Relaxed surfaces of Nd4Se5Te (P21/m)

Miller indices refer to the conventional cell with roughly a = 11.7 Å, b = 4.2 Å, c = 11.3 Å, beta = 90.3°. A slab's termination, or an adsorbate's site, needn't be the most stable one. Unless it was free, the lattice is the bulk crystal's, which may come from another functional.

A (013) slab (32 Nd, 40 Se and 8 Te atoms), relaxed in r2SCAN+rVV10:
80
Lattice="11.6925 0 0 0.0788 16.8153 0 0 0 25.4644" pbc="T T F"
Te 2.894 8.816 7.657
Se 2.846 0.496 7.99
Nd 11.601 0.33 8.188
Se 10.405 2.947 8.196
Nd 6.017 8.598 8.224
Se 7.159 11.256 8.19
Nd 1.981 11.721 8.165
Se 0.342 14.152 8.201
Nd 3.743 3.226 8.348
Se 5.453 5.674 8.251
Te 8.818 15.986 8.567
Se 1.648 5.315 8.71
Se 4.187 13.698 8.654
Se 8.645 7.538 8.853
Se 6.325 2.184 8.994
Se 11.126 10.567 8.961
Nd 5.668 16.138 9.048
Nd 11.71 7.686 9.057
Nd 8.105 4.601 9.375
Nd 9.368 12.929 9.363
Nd 0.222 3.51 10.622
Nd 5.705 11.848 10.601
Nd 2.121 14.81 10.561
Nd 3.686 6.33 10.691
Se 0.371 0.455 11.009
Se 5.368 8.827 10.995
Se 7.14 14.348 11.025
Se 3.153 3.31 11.132
Se 10.382 5.947 11.076
Te 2.631 11.674 11.116
Se 1.444 8.286 11.52
Se 4.37 16.706 11.564
Te 9.04 2.49 11.726
Se 8.43 10.864 11.745
Se 11.101 13.695 11.736
Se 6.353 5.326 11.774
Nd 5.912 2.37 11.926
Nd 11.394 10.725 11.918
Nd 8.087 7.792 11.962
Nd 9.417 16.117 12.003
Nd 2.197 1.106 13.461
Nd 0.22 6.498 13.546
Nd 3.527 9.431 13.503
Nd 5.702 14.853 13.538
Se 0.513 3.528 13.728
Se 3.184 6.358 13.72
Se 5.26 11.897 13.69
Te 2.574 14.732 13.738
Se 7.243 0.516 13.9
Se 10.169 8.937 13.944
Te 8.983 5.549 14.348
Se 8.46 13.913 14.332
Se 4.474 2.875 14.439
Se 1.232 11.276 14.389
Se 6.246 8.396 14.469
Se 11.243 16.768 14.455
Nd 7.927 10.893 14.774
Nd 11.391 13.713 14.843
Nd 9.493 2.412 14.903
Nd 5.909 5.375 14.864
Nd 2.246 4.294 16.101
Nd 3.509 12.621 16.09
Nd 5.946 1.084 16.416
Nd 11.596 9.537 16.407
Se 0.488 6.656 16.503
Se 5.289 15.038 16.47
Se 2.968 9.685 16.611
Se 7.427 3.525 16.811
Se 9.966 11.908 16.755
Te 2.795 1.236 16.898
Nd 7.871 13.996 17.116
Nd 5.597 8.625 17.24
Se 6.161 11.549 17.214
Nd 11.626 0.077 17.277
Se 11.272 3.07 17.264
Nd 9.633 5.501 17.3
Se 4.454 5.967 17.275
Se 1.209 14.275 17.268
Se 8.768 16.727 17.474
Te 8.719 8.407 17.808

A (100) slab (8 Nd, 10 Se and 2 Te atoms), relaxed in r2SCAN+rVV10 with the first 6 atoms held:
20
Lattice="4.1646 0 0 0 11.2544 0 0 0 26.7132" pbc="T T F"
Se 3.123 4.901 11.845
Nd 3.123 11.03 12.69
Te 1.041 2.178 13.109
Se 3.123 7.748 13.608
Nd 1.041 5.528 14.042
Se 1.041 10.512 14.881
Te 3.123 9.084 7.434
Nd 1.041 10.937 8.535
Se 1.041 6.072 8.9
Se 3.123 1.675 9.408
Nd 1.041 3.604 10.285
Nd 3.123 7.443 10.318
Se 1.041 9.64 11.053
Se 3.123 4.017 15.631
Nd 3.123 9.102 16.289
Nd 1.041 1.796 16.481
Se 1.041 7.161 17.163
Se 3.123 0.316 17.783
Nd 3.123 5.184 18.17
Se 1.041 3.511 18.999

A (10-1) slab (16 Nd, 20 Se and 4 Te atoms), relaxed in r2SCAN+rVV10:
40
Lattice="4.1646 0 0 0 16.172 0 0 0 31.3653" pbc="T T F"
Te 3.123 3.263 7.659
Se 1.041 6.986 8.284
Se 3.123 15.477 8.946
Nd 1.041 1.583 9.298
Nd 1.041 9.381 9.633
Nd 3.123 5.556 9.824
Se 3.123 11.617 9.826
Nd 1.041 13.901 10.201
Se 3.123 2.766 11.139
Se 3.123 8.364 11.325
Se 1.041 5.595 12.095
Se 1.041 16.074 12.218
Se 1.041 12.834 12.923
Nd 3.123 10.764 12.996
Nd 1.041 2.789 13.169
Nd 3.123 6.81 14.013
Nd 3.123 14.894 14.12
Se 1.041 9.049 14.327
Se 3.123 1.629 15.036
Te 1.041 4.863 15.486
Te 3.123 11.93 15.879
Se 1.041 15.164 16.329
Se 3.123 7.745 17.038
Nd 1.041 1.899 17.245
Nd 1.041 9.984 17.352
Nd 3.123 14.005 18.196
Se 3.123 3.96 18.442
Nd 1.041 6.03 18.369
Se 3.123 0.72 19.148
Se 3.123 11.199 19.27
Se 1.041 8.43 20.041
Se 1.041 14.028 20.227
Nd 3.123 2.892 21.165
Se 1.041 5.176 21.539
Nd 1.041 11.238 21.542
Nd 3.123 7.413 21.732
Nd 3.123 15.21 22.067
Se 1.041 1.316 22.419
Se 3.123 9.807 23.081
Te 1.041 13.531 23.707

A (101) slab (16 Nd, 20 Se and 4 Te atoms), relaxed in r2SCAN+rVV10:
40
Lattice="4.1646 0 0 0 16.2856 0 0 0 30.6424" pbc="T T F"
Te 3.123 7.916 7.518
Se 3.123 2.591 7.809
Se 3.123 11.52 8.527
Nd 3.123 5.206 8.929
Nd 1.041 13.456 9.025
Nd 1.041 9.311 9.416
Se 3.123 15.495 9.63
Nd 1.041 1.577 9.709
Se 1.041 6.42 10.561
Se 3.123 3.307 11.176
Se 1.041 12.648 11.657
Se 3.123 9.22 11.802
Se 1.041 0.351 12.573
Nd 3.123 6.111 12.765
Nd 3.123 14.44 12.913
Nd 1.041 10.43 13.626
Nd 3.123 2.118 13.859
Se 1.041 4.202 13.929
Te 1.041 7.492 14.754
Se 1.041 13.183 14.852
Se 3.123 10.32 15.791
Te 3.123 16.011 15.888
Se 3.123 3.015 16.714
Nd 1.041 5.099 16.784
Nd 3.123 13.073 17.016
Nd 1.041 9.063 17.73
Nd 1.041 1.106 17.877
Se 3.123 6.865 18.069
Se 1.041 14.282 18.84
Se 3.123 10.854 18.986
Se 1.041 3.91 19.466
Se 3.123 0.797 20.082
Nd 3.123 5.64 20.933
Se 1.041 8.007 21.013
Nd 3.123 14.192 21.226
Nd 3.123 10.047 21.617
Nd 1.041 2.011 21.714
Se 1.041 11.982 22.115
Se 1.041 4.626 22.834
Te 1.041 15.586 23.125

A (112) slab (32 Nd, 40 Se and 8 Te atoms), relaxed in r2SCAN+rVV10:
80
Lattice="12.412 0 0 -2.7205 13.7346 0 0 0 28.9141" pbc="T T F"
Se -0.859 9.586 7.875
Se 1.156 6.462 8.18
Nd -1.122 12.277 8.681
Se 8.542 13.68 8.718
Te -0.55 3.639 9.081
Nd 9.31 2.139 9.276
Nd 10.792 6.779 9.343
Nd 1.66 9.02 9.28
Se 8.144 4.895 9.389
Se 2.572 1.457 9.461
Te 4.758 9.7 9.591
Se 8.367 8.633 9.792
Se 1.444 11.953 9.9
Nd 2.251 4.409 9.982
Nd 6.004 6.855 10.103
Nd 7.291 11.422 10.082
Se 5.046 13.642 10.302
Nd 4.964 0.792 11.13
Se 4.985 3.893 11.157
Se 3.11 7.058 11.211
Se 10.073 11.791 11.199
Nd 0.233 1.141 11.346
Se -0.323 8.665 11.375
Se 9.926 2.398 12.04
Nd 7.712 4.298 12.362
Te 10.426 5.946 12.44
Nd 0.326 11.274 12.535
Nd 9.293 8.955 12.578
Se 1.197 3.751 12.676
Se 6.742 7.134 12.828
Se 2.727 0.508 13.04
Se 6.901 10.887 12.957
Nd 4.382 9.05 13.064
Nd 8.651 0.019 13.166
Nd 0.975 6.687 13.202
Te 3.279 12.043 13.214
Se 6.434 1.98 13.649
Se 11.448 0.387 14.171
Nd 3.697 3.125 14.289
Se 1.642 9.301 14.37
Se -1.806 10.938 14.544
Nd 11.271 3.38 14.626
Se 3.52 6.118 14.743
Se 8.534 4.525 15.265
Nd 6.317 6.486 15.748
Te 8.969 8.197 15.7
Nd -1.139 13.552 15.712
Se -0.171 5.997 15.874
Nd 7.866 11.19 15.85
Se 5.346 9.352 15.957
Se 5.506 13.106 16.086
Se 1.359 2.754 16.238
Nd 2.954 11.285 16.336
Nd -0.49 8.965 16.379
Te 4.542 0.559 16.474
Nd 7.256 2.207 16.552
Se 5.042 4.107 16.874
Se 0.159 11.575 17.539
Nd 2.323 5.364 17.568
Se 2.174 8.448 17.715
Se 9.137 13.181 17.703
Se 9.983 2.612 17.757
Nd 10.004 5.713 17.784
Se 7.201 6.598 18.612
Nd 4.957 8.817 18.832
Nd 6.243 13.385 18.812
Nd 0.305 2.096 18.932
Se -1.608 8.286 19.014
Se 3.881 11.607 19.122
Te 7.49 10.539 19.323
Se 6.825 1.61 19.525
Se -0.015 5.048 19.453
Nd 5.658 4.366 19.639
Nd -1.824 11.22 19.634
Nd 1.456 13.46 19.571
Te 3.106 2.866 19.833
Se 3.706 6.559 20.196
Nd 0.958 7.963 20.233
Se 1.4 0.043 20.734
Se 0.695 10.653 21.039

A (11-1) slab (24 Nd, 30 Se and 6 Te atoms), relaxed in r2SCAN+rVV10:
60
Lattice="12.0003 0 0 -1.5221 12.3184 0 0 0 26.2136" pbc="T T F"
Se 7.4 4.628 7.735
Se 9.117 1.554 7.885
Nd 7.311 7.367 8.001
Se 3.917 3.091 8.095
Te 0.437 4.409 8.123
Se 9.456 9.241 8.073
Se 4.672 8.2 8.727
Nd 6.451 2.094 8.991
Nd 3.212 5.615 9.291
Nd 8.786 11.76 9.337
Nd 9.727 4.005 9.479
Nd 1.728 1.952 9.66
Nd 2.729 10.23 9.967
Se 1.32 7.705 10.124
Te 5.737 11.537 10.112
Se -0.125 11.258 10.285
Se 8.096 6.824 10.621
Nd 10.586 8.504 10.725
Se 4.165 0.81 10.917
Se 10.981 1.769 11.07
Se 7.462 3.115 11.514
Nd 6.018 8.7 11.5
Se 2.106 4.027 11.616
Se 4.762 6.001 11.886
Se 8.506 10.359 11.965
Te 10.883 5.623 12.098
Nd 4.695 3.126 12.679
Se 3.364 9.48 12.663
Nd 8.805 0.688 12.902
Nd 1.98 6.769 12.91
Nd 7.969 5.459 13.312
Nd 1.272 11.696 13.304
Nd 0.079 3.021 13.534
Se -0.113 8.985 13.551
Te 5.891 0.524 14.116
Se 6.746 8.106 14.249
Se 0.012 0.146 14.328
Se 2.668 2.12 14.598
Se 9.312 3.032 14.699
Nd 9.234 9.766 14.714
Se 5.793 4.378 15.143
Se 0.609 5.337 15.297
Nd 4.666 9.961 15.489
Se 7.156 11.642 15.592
Se 3.377 7.207 15.929
Te 9.515 6.929 16.101
Se 1.932 10.76 16.089
Nd 0.523 8.235 16.246
Nd 3.045 4.195 16.554
Nd 7.047 2.142 16.734
Nd 1.562 0.532 16.923
Nd 6.466 6.705 16.877
Nd 10.323 4.053 17.223
Se 10.579 10.265 17.486
Te 4.337 1.738 18.091
Se 0.857 3.056 18.118
Se 5.796 9.224 18.141
Nd 7.941 11.098 18.213
Se 7.657 4.593 18.329
Se 9.374 1.519 18.479

A (111) slab (24 Nd, 30 Se and 6 Te atoms), relaxed in r2SCAN+rVV10:
60
Lattice="12.0003 0 0 1.3685 12.3364 0 0 0 26.2421" pbc="T T F"
Te 1.383 0.906 7.434
Se 3.062 3.952 7.927
Nd 2.675 10.35 7.95
Se 9.886 2.465 8.113
Se 4.844 8.557 8.132
Se 6.407 1.137 8.426
Se 12.048 9.592 8.73
Nd 0.417 3.548 9.072
Nd 10.443 12.26 9.206
Nd 4.072 6.084 9.414
Nd 3.787 1.453 9.531
Nd 7.641 3.464 9.655
Nd 10.28 7.574 9.989
Se 8.702 10.088 10.134
Se 1.201 6.282 10.236
Te 7.285 6.572 10.293
Se 3.472 11.057 10.554
Nd 5.934 9.466 10.79
Se 10.139 4.706 10.933
Se 4.87 3.731 11.099
Se 1.453 2.412 11.521
Nd 1.501 8.999 11.451
Se 8.123 1.47 11.656
Te 12.199 11.846 11.868
Se 3.944 7.479 12.037
Se 6.182 12.237 12.084
Se 10.817 8.35 12.681
Nd 10.724 2.507 12.777
Nd 9.23 11.069 12.887
Nd 2.649 4.828 12.962
Nd 2.048 0.034 13.28
Nd 8.836 6.13 13.356
Nd 5.974 2.355 13.465
Se 7.249 8.849 13.561
Se 11.884 4.962 14.158
Se 2.122 9.72 14.205
Te 5.867 5.353 14.374
Se 8.575 3.392 14.586
Se 3.244 2.451 14.721
Nd 4.565 8.201 14.791
Se 11.827 1.132 15.143
Se 6.558 0.157 15.309
Nd 12.132 7.733 15.452
Se 2.593 6.142 15.688
Te 10.781 10.627 15.949
Se 4.865 10.918 16.006
Se 9.363 7.111 16.108
Nd 7.786 9.625 16.254
Nd 9.057 1.399 16.587
Nd 0.91 3.41 16.711
Nd 1.993 11.115 16.828
Nd 7.623 4.939 17.036
Nd 4.28 1.315 17.171
Se 6.018 7.607 17.512
Se 10.29 3.725 17.816
Se 6.811 2.398 18.129
Se 1.221 8.642 18.111
Se 1.635 0.91 18.316
Nd 3.391 6.849 18.292
Te 3.314 3.957 18.808

A (30-1) slab (24 Nd, 30 Se and 6 Te atoms), relaxed in r2SCAN+rVV10 with the first 22 atoms held:
60
Lattice="4.1646 0 0 0 35.6532 0 0 0 26.5993" pbc="T T F"
Se 1.041 16.344 11.451
Se 3.123 19.309 11.458
Se 3.123 30.483 11.756
Se 1.041 8.437 11.885
Se 3.123 11.466 12.181
Se 3.123 34.454 12.4
Nd 3.123 14.483 12.553
Nd 1.041 32.326 12.824
Nd 3.123 6.482 13.022
Nd 3.123 24.416 12.967
Te 3.123 3.012 13.24
Te 1.041 22.009 13.359
Nd 1.041 0.605 13.632
Nd 1.041 18.539 13.577
Nd 3.123 28.349 13.776
Nd 1.041 10.539 14.046
Se 1.041 26.22 14.2
Se 1.041 13.555 14.418
Se 3.123 16.584 14.714
Se 1.041 30.191 14.843
Se 1.041 5.712 15.142
Se 3.123 8.677 15.148
Se 1.041 27.083 7.982
Se 3.123 5.545 8.067
Se 1.041 18.701 8.235
Se 3.123 22.344 8.379
Se 3.123 9.5 8.719
Nd 3.123 25.175 8.931
Nd 1.041 7.302 9.127
Te 3.123 13.731 9.349
Te 1.041 32.493 9.329
Nd 3.123 17.189 9.43
Nd 3.123 34.769 9.607
Se 1.041 1.236 9.724
Nd 1.041 11.232 9.984
Nd 1.041 21.106 9.974
Nd 3.123 3.519 10.073
Nd 1.041 28.957 10.077
Se 1.041 24.258 10.82
Se 1.041 5.193 11.178
Se 3.123 27.174 11.188
Se 3.123 19.828 15.421
Se 1.041 33.5 15.411
Se 3.123 0.763 15.779
Nd 1.041 21.502 16.526
Nd 3.123 31.717 16.523
Nd 3.123 3.915 16.625
Nd 3.123 13.789 16.615
Se 3.123 23.785 16.875
Nd 1.041 25.905 16.992
Nd 1.041 7.832 17.169
Te 1.041 11.29 17.25
Te 3.123 28.181 17.27
Nd 3.123 17.719 17.473
Nd 1.041 35.499 17.668
Se 1.041 15.521 17.88
Se 1.041 2.678 18.22
Se 3.123 6.32 18.365
Se 1.041 19.476 18.532
Se 3.123 33.592 18.618

A (11-3) slab (32 Nd, 40 Se and 8 Te atoms), relaxed in r2SCAN+rVV10:
80
Lattice="12.412 0 0 4.2663 16.2653 0 0 0 26.5935" pbc="T T F"
Se 6.839 14.898 7.808
Se 1.9 4.013 8.407
Te 13.6 9.505 8.537
Nd 1.505 1.128 8.619
Se 10.41 5.645 8.558
Se 11.028 1.696 8.904
Nd 8.697 3.388 8.88
Se 7.346 0.714 9.034
Te 5.812 4.384 9.197
Nd 13.086 6.483 9.302
Nd 9.401 14.887 9.346
Se 11.896 13.33 9.433
Nd 5.927 7.434 9.657
Se 8.595 8.662 9.733
Se 8.319 12.158 9.669
Nd 14.034 15.434 9.7
Nd 10.813 10.543 9.802
Nd 5.679 13.086 9.942
Se 5.054 10.178 10.096
Se 3.806 1.201 10.407
Se 4.645 15.821 10.735
Se 3.304 6.887 11.02
Nd 3.024 3.955 11.058
Nd 9.858 6.43 11.284
Te 15.132 12.81 11.262
Se 12 8.399 11.45
Nd 14.824 9.655 11.596
Se 8.877 3.575 11.729
Nd 6.515 1.622 11.785
Se 12.501 4.781 11.751
Nd 11.446 1.953 12.079
Nd 7.355 10.236 12.078
Se 9.05 0.013 12.288
Se 9.668 15.069 12.253
Te 7.06 7.019 12.438
Nd 12.19 13.429 12.425
Se 10.105 11.374 12.614
Nd 6.896 15.934 12.699
Se 6.452 12.977 12.847
Se 5.133 3.959 13.201
Se 1.779 2.436 13.393
Se 4.727 9.682 13.747
Nd 4.283 6.726 13.894
Se 13.486 11.285 13.979
Nd 11.401 9.231 14.169
Te 4.119 15.641 14.156
Se 10.274 6.382 14.305
Se 13.923 7.591 14.341
Nd 7.879 4.442 14.514
Nd 3.824 12.424 14.516
Se 6.824 1.614 14.843
Nd 12.809 4.772 14.808
Se 10.447 2.82 14.864
Nd 8.767 13.005 14.997
Se 11.591 14.261 15.144
Te 8.459 9.85 15.332
Nd 13.733 16.23 15.31
Nd 3.889 2.439 15.536
Se 7.875 15.773 15.574
Se 6.534 6.838 15.858
Se 3.107 5.194 16.187
Se 6.125 12.482 16.497
Nd 5.5 9.574 16.651
Nd 12.778 12.117 16.792
Nd 9.557 7.226 16.894
Se 2.86 10.502 16.925
Se 14.996 13.998 16.86
Nd 5.252 15.225 16.936
Nd 14.19 7.773 17.247
Se 11.695 9.33 17.161
Nd 10.505 16.177 17.292
Te 1.101 2.01 17.396
Se 11.979 5.68 17.56
Nd 10.628 3.007 17.714
Se 8.296 4.699 17.689
Se 8.915 0.749 18.036
Nd 5.408 5.267 17.975
Te 9.991 13.155 18.056
Se 5.012 2.382 18.187
Se 4.34 7.762 18.786

A (21-2) slab (32 Nd, 40 Se and 8 Te atoms), relaxed in r2SCAN+rVV10:
80
Lattice="14.0014 0 0 -5.0208 13.4493 0 0 0 27.6101" pbc="T T F"
Nd 1.945 11.302 8.055
Se -0.834 11.322 8.31
Te 3.554 2.062 8.379
Se 7.045 0.568 8.904
Se -1.063 4.023 8.926
Se 7.516 6.256 9.094
Se 2.174 8.593 9.057
Nd 10.387 5.475 9.266
Nd 0.711 1.656 9.355
Nd 5.153 8.192 9.391
Se -1.594 7.605 9.705
Se 4.322 11.088 9.655
Se 3.96 5.537 9.776
Se 9.346 2.964 9.873
Nd 6.282 3.598 9.867
Nd 1.008 6.014 9.858
Te 8.029 9.96 9.896
Nd -2.782 10.225 10.137
Nd -0.37 13.3 10.451
Se 12.241 0.476 10.559
Nd 9.279 0.276 10.909
Se -3.23 13.015 11.183
Te 1.171 3.523 11.693
Nd 12 3.074 11.932
Nd 8.019 7.421 11.899
Nd 2.608 9.934 11.941
Se -0.406 10.43 12.03
Se 4.562 2.327 12.062
Se 10.355 5.677 12.098
Se 5.054 8.015 12.203
Se 1.809 12.861 12.473
Se 6.865 4.678 12.608
Se 1.472 7.154 12.571
Nd 8.365 12.009 12.611
Nd -1.484 7.647 12.696
Nd 3.9 5.214 12.768
Se 10.097 9.392 12.775
Te 5.272 11.682 13.152
Se 9.723 2.078 13.533
Nd 2.266 1.298 13.679
Nd 6.78 2.011 13.931
Se 13.325 1.23 14.077
Te -1.247 5.076 14.458
Se 7.93 7.365 14.835
Nd 0.126 11.544 14.842
Nd 5.509 9.111 14.914
Nd 9.663 4.749 14.999
Se 2.554 9.604 15.039
Se -2.839 12.08 15.002
Se 2.216 3.897 15.137
Se -1.029 8.743 15.408
Se 4.485 0.982 15.548
Se 7.672 11.081 15.512
Se 4.431 6.328 15.58
Nd 11.048 0.235 15.678
Nd 1.418 6.824 15.669
Nd 10.008 9.337 15.711
Te 2.854 13.235 15.917
Se 7.255 3.743 16.427
Nd -0.233 3.033 16.701
Se 10.807 2.832 17.051
Nd 4.395 3.458 17.16
Nd 6.808 6.533 17.473
Se 13.702 0.345 17.738
Te 9.998 6.798 17.714
Nd -2.256 13.16 17.743
Nd 3.018 10.744 17.753
Se 0.065 11.221 17.834
Se 5.62 9.153 17.906
Se -0.296 5.669 17.955
Nd -1.128 8.566 18.219
Nd 8.335 1.652 18.255
Nd 7.64 11.283 18.344
Se -3.49 10.502 18.517
Se 1.851 8.165 18.553
Se 2.001 2.741 18.706
Se 5.089 12.735 18.684
Te 5.493 1.246 19.231
Se 4.859 5.436 19.3
Nd 2.081 5.456 19.555

A (11-2) slab (32 Nd, 40 Se and 8 Te atoms), relaxed in r2SCAN+rVV10 with the first 34 atoms held:
80
Lattice="12.412 0 0 2.869 13.7043 0 0 0 28.8833" pbc="T T F"
Se 7.337 4.702 12.05
Nd 9.419 6.753 12.414
Se 6.855 8.338 12.424
Nd 4.401 13.597 12.526
Nd 7.976 11.192 12.647
Se 3.625 6.121 12.674
Se 10.538 9.526 12.694
Se 1.965 2.834 12.987
Nd 12.894 11.467 13.015
Se 10.333 13.133 12.968
Nd 4.057 9.062 13.135
Se 11.147 0.616 13.237
Nd 8.582 2.201 13.248
Se 10.664 4.253 13.611
Te 5.649 2.657 14.204
Nd 13.43 5.365 14.33
Se 3.246 11.639 14.388
Se 6.61 13.259 14.495
Nd 5.969 5.829 14.553
Te 13.75 8.536 14.68
Se 8.734 6.941 15.272
Nd 10.817 8.992 15.635
Se 8.252 10.577 15.646
Nd 2.93 2.131 15.748
Se 5.022 8.36 15.896
Se 11.935 11.765 15.915
Nd 9.374 13.431 15.869
Nd 11.423 0.001 16.236
Se 8.861 1.667 16.19
Se 3.362 5.072 16.209
Nd 5.454 11.301 16.357
Se 12.544 2.855 16.459
Nd 9.98 4.44 16.47
Se 12.062 6.491 16.833
Te 5.766 11.901 7.586
Se 3.797 8.789 8.137
Nd 3.083 1.084 8.512
Se 5.937 2.329 8.663
Nd 7.807 4.54 9.276
Se 5.421 5.992 9.349
Nd 3.102 11.318 9.28
Se 2.189 3.85 9.42
Se 9.052 7.264 9.371
Nd 6.51 8.992 9.437
Se 0.542 0.543 9.834
Se 8.898 10.961 9.77
Nd 2.745 6.786 9.905
Se 12.526 11.969 9.871
Nd 11.278 9.29 10.003
Nd 10.127 13.688 10.031
Se 9.355 2.222 10.31
Nd 12.125 3.033 11.115
Te 12.236 6.246 11.096
Te 4.354 0.398 11.151
Se 14.217 9.388 11.187
Nd 4.549 3.596 11.261
Se 5.209 11.023 11.298
Se 1.778 0.17 17.586
Nd 2.438 7.597 17.623
Se 5.182 1.806 17.696
Te 2.633 10.796 17.733
Te 7.163 4.947 17.787
Nd 7.274 8.16 17.768
Se 10.043 8.972 18.573
Nd 8.121 1.903 18.881
Nd 12.14 11.21 18.853
Nd 4.242 4.407 18.978
Se 6.445 10.65 19.049
Se 9.742 12.928 19.012
Se 10.5 0.232 19.113
Nd 0.477 2.201 19.446
Se 10.347 3.93 19.513
Se 1.566 5.201 19.535
Se 4.798 7.343 19.463
Nd 11.592 6.653 19.607
Nd 6.753 13.58 19.604
Se 13.462 8.864 20.22
Nd 3.904 10.109 20.371
Se 3.189 2.405 20.746
Te 4.089 12.997 21.297

A (012) slab (32 Nd, 40 Se and 8 Te atoms), relaxed in r2SCAN+rVV10:
80
Lattice="11.6925 0 0 0.0788 14.0012 0 0 0 28.9054" pbc="T T F"
Se 5.501 12.555 7.744
Te 2.808 1.571 7.877
Se 1.324 11.9 8.149
Nd 5.935 1.365 8.359
Nd 7.911 11.594 8.84
Se 8.609 0.375 8.928
Se 7.24 3.955 8.892
Nd 2.031 4.358 8.92
Nd 11.599 0.209 9.079
Te 8.701 8.564 9.135
Se 0.394 6.772 9.384
Se 11.139 3.163 9.504
Nd 0.216 9.718 9.706
Se 4.304 6.122 9.771
Nd 3.618 12.444 10.032
Se 3.083 9.51 10.067
Nd 9.447 5.444 10.239
Nd 5.756 8.456 10.58
Se 10.3 12.054 10.675
Se 5.339 0.979 11.1
Se 6.33 11.407 11.182
Nd 5.818 4.014 11.376
Se 1.437 0.334 11.504
Te 2.711 3.768 11.808
Nd 2.211 6.973 11.824
Nd 8.132 13.873 12.002
Se 7.349 6.516 12.207
Se 8.475 2.878 12.332
Nd 11.47 2.711 12.386
Se 0.379 9.222 12.692
Se 11.144 5.663 12.797
Nd 0.224 12.217 13.116
Se 4.475 8.545 13.213
Se 3.175 11.986 13.265
Nd 3.594 1.007 13.611
Nd 9.486 7.89 13.865
Te 9.031 11.05 13.913
Se 10.253 0.559 13.968
Nd 5.896 10.965 14.087
Se 5.346 3.449 14.432
Se 6.346 13.894 14.474
Nd 5.796 6.377 14.818
Se 1.36 2.782 14.937
Te 2.662 6.292 14.993
Nd 2.206 9.453 15.04
Nd 8.02 2.335 15.294
Se 8.518 5.356 15.641
Se 7.218 8.798 15.692
Nd 11.468 5.126 15.79
Se 0.548 11.68 16.108
Se 11.314 8.121 16.213
Nd 0.144 0.631 16.52
Se 3.139 0.464 16.573
Se 4.344 10.827 16.698
Nd 3.56 3.47 16.904
Nd 9.481 10.37 17.082
Te 8.981 13.574 17.098
Se 10.177 3.007 17.401
Nd 5.874 13.329 17.53
Se 5.363 5.936 17.723
Se 6.275 2.363 17.805
Se 1.393 5.288 18.23
Nd 5.937 8.887 18.325
Nd 2.245 11.898 18.667
Se 8.61 7.833 18.839
Nd 8.074 4.899 18.874
Se 7.389 11.22 19.135
Nd 11.477 7.624 19.199
Se 0.474 0.179 19.402
Se 11.298 10.57 19.522
Nd 11.707 3.133 19.827
Te 2.992 8.779 19.77
Se 3.005 2.967 19.977
Nd 9.661 12.985 19.986
Se 4.452 13.388 20.013
Nd 3.781 5.749 20.065
Nd 5.679 1.977 20.546
Se 10.369 5.442 20.756
Te 8.805 1.77 21.028
Se 6.191 4.788 21.161
